Relaxed crystal structures

Li8Y (I4/mmm), relaxed in r2SCAN:
{"group": "I4/mmm", "cell": {"a": 10.985, "c": 3.387}, "sites": [["Y", "2a", 0, 0, 0], ["Li", "8h", 0.3231, 0.3231, 0], ["Li", "8i", 0.3276, 0, 0]]}

Li9Y (R-3m), no spin, relaxed in r2SCAN:
{"group": "R-3m", "cell": {"a": 3.255, "c": 75.803}, "sites": [["Y", "3a", 0, 0, 0], ["Li", "6c", 0, 0, 0.2967], ["Li", "6c", 0, 0, 0.4028], ["Li", "6c", 0, 0, 0.1017], ["Li", "6c", 0, 0, 0.1992], ["Li", "3b", 0, 0, 0.5]]}

Li9Y (R-3m), relaxed in r2SCAN:
{"group": "R-3m", "cell": {"a": 3.255, "c": 75.803}, "sites": [["Y", "3a", 0, 0, 0], ["Li", "6c", 0, 0, 0.2967], ["Li", "6c", 0, 0, 0.4028], ["Li", "6c", 0, 0, 0.1017], ["Li", "6c", 0, 0, 0.1992], ["Li", "3b", 0, 0, 0.5]]}

Li9Y (R-3m), relaxed in PBEsol:
{"group": "R-3m", "cell": {"a": 3.199, "c": 75.186}, "sites": [["Y", "3a", 0, 0, 0], ["Li", "6c", 0, 0, 0.2968], ["Li", "6c", 0, 0, 0.4026], ["Li", "6c", 0, 0, 0.1013], ["Li", "6c", 0, 0, 0.1994], ["Li", "3b", 0, 0, 0.5]]}

LiYAu4 (F-43m), relaxed in r2SCAN:
{"group": "F-43m", "cell": {"a": 7.782}, "sites": [["Y", "4a", 0, 0, 0], ["Li", "4c", 0.25, 0.25, 0.25], ["Au", "16e", 0.6245, 0.6245, 0.6245]]}

LiY2Pb6 (Fm-3m), relaxed in r2SCAN:
{"group": "Fm-3m", "cell": {"a": 9.985}, "sites": [["Li", "4a", 0, 0, 0], ["Y", "8c", 0.25, 0.25, 0.25], ["Pb", "24e", 0.2671, 0, 0]]}

Y2Pb2Sn (P4/mmm), relaxed in r2SCAN:
{"group": "P4/mmm", "cell": {"a": 3.582, "c": 11.394}, "sites": [["Y", "2h", 0.5, 0.5, 0.1816], ["Pb", "2g", 0, 0, 0.368], ["Sn", "1a", 0, 0, 0]]}

Y2Pb5Sn (P4/mmm), relaxed in r2SCAN:
{"group": "P4/mmm", "cell": {"a": 4.743, "c": 10.093}, "sites": [["Y", "1a", 0, 0, 0], ["Y", "1b", 0, 0, 0.5], ["Sn", "1c", 0.5, 0.5, 0], ["Pb", "1d", 0.5, 0.5, 0.5], ["Pb", "4i", 0, 0.5, 0.2471]]}

Y2Pb5Sn (Pmmm), relaxed in r2SCAN:
{"group": "Pmmm", "cell": {"a": 4.726, "b": 4.843, "c": 9.934}, "sites": [["Y", "2q", 0, 0, 0.2273], ["Sn", "1b", 0.5, 0, 0], ["Pb", "1e", 0, 0.5, 0], ["Pb", "1d", 0.5, 0, 0.5], ["Pb", "1g", 0, 0.5, 0.5], ["Pb", "2t", 0.5, 0.5, 0.2509]]}

Li9Y (R-3m), relaxed in r2SCAN:
{"group": "R-3m", "cell": {"a": 3.272, "c": 152.027}, "sites": [["Y", "6c", 0, 0, 0.3236], ["Li", "6c", 0, 0, 0.0283], ["Li", "6c", 0, 0, 0.3781], ["Li", "6c", 0, 0, 0.2725], ["Li", "6c", 0, 0, 0.0771], ["Li", "6c", 0, 0, 0.4268], ["Li", "6c", 0, 0, 0.2236], ["Li", "6c", 0, 0, 0.126], ["Li", "6c", 0, 0, 0.4756], ["Li", "6c", 0, 0, 0.1748]]}

Li9Y (P4/mmm), relaxed in r2SCAN:
{"group": "P4/mmm", "cell": {"a": 3.593, "c": 17.065}, "sites": [["Y", "1a", 0, 0, 0], ["Li", "2h", 0.5, 0.5, 0.1244], ["Li", "2g", 0, 0, 0.2093], ["Li", "2h", 0.5, 0.5, 0.3078], ["Li", "2g", 0, 0, 0.4037], ["Li", "1d", 0.5, 0.5, 0.5]]}

Li9Y (P4/nmm), relaxed in r2SCAN:
{"group": "P4/nmm", "origin": 2, "cell": {"a": 3.587, "c": 34.724}, "sites": [["Y", "2c", 0.25, 0.25, 0.0351], ["Li", "2c", 0.25, 0.25, 0.901], ["Li", "2c", 0.25, 0.25, 0.1425], ["Li", "2c", 0.25, 0.25, 0.8089], ["Li", "2c", 0.25, 0.25, 0.2382], ["Li", "2c", 0.25, 0.25, 0.7138], ["Li", "2c", 0.25, 0.25, 0.3334], ["Li", "2c", 0.25, 0.25, 0.6187], ["Li", "2c", 0.25, 0.25, 0.4286], ["Li", "2c", 0.25, 0.25, 0.5236]]}
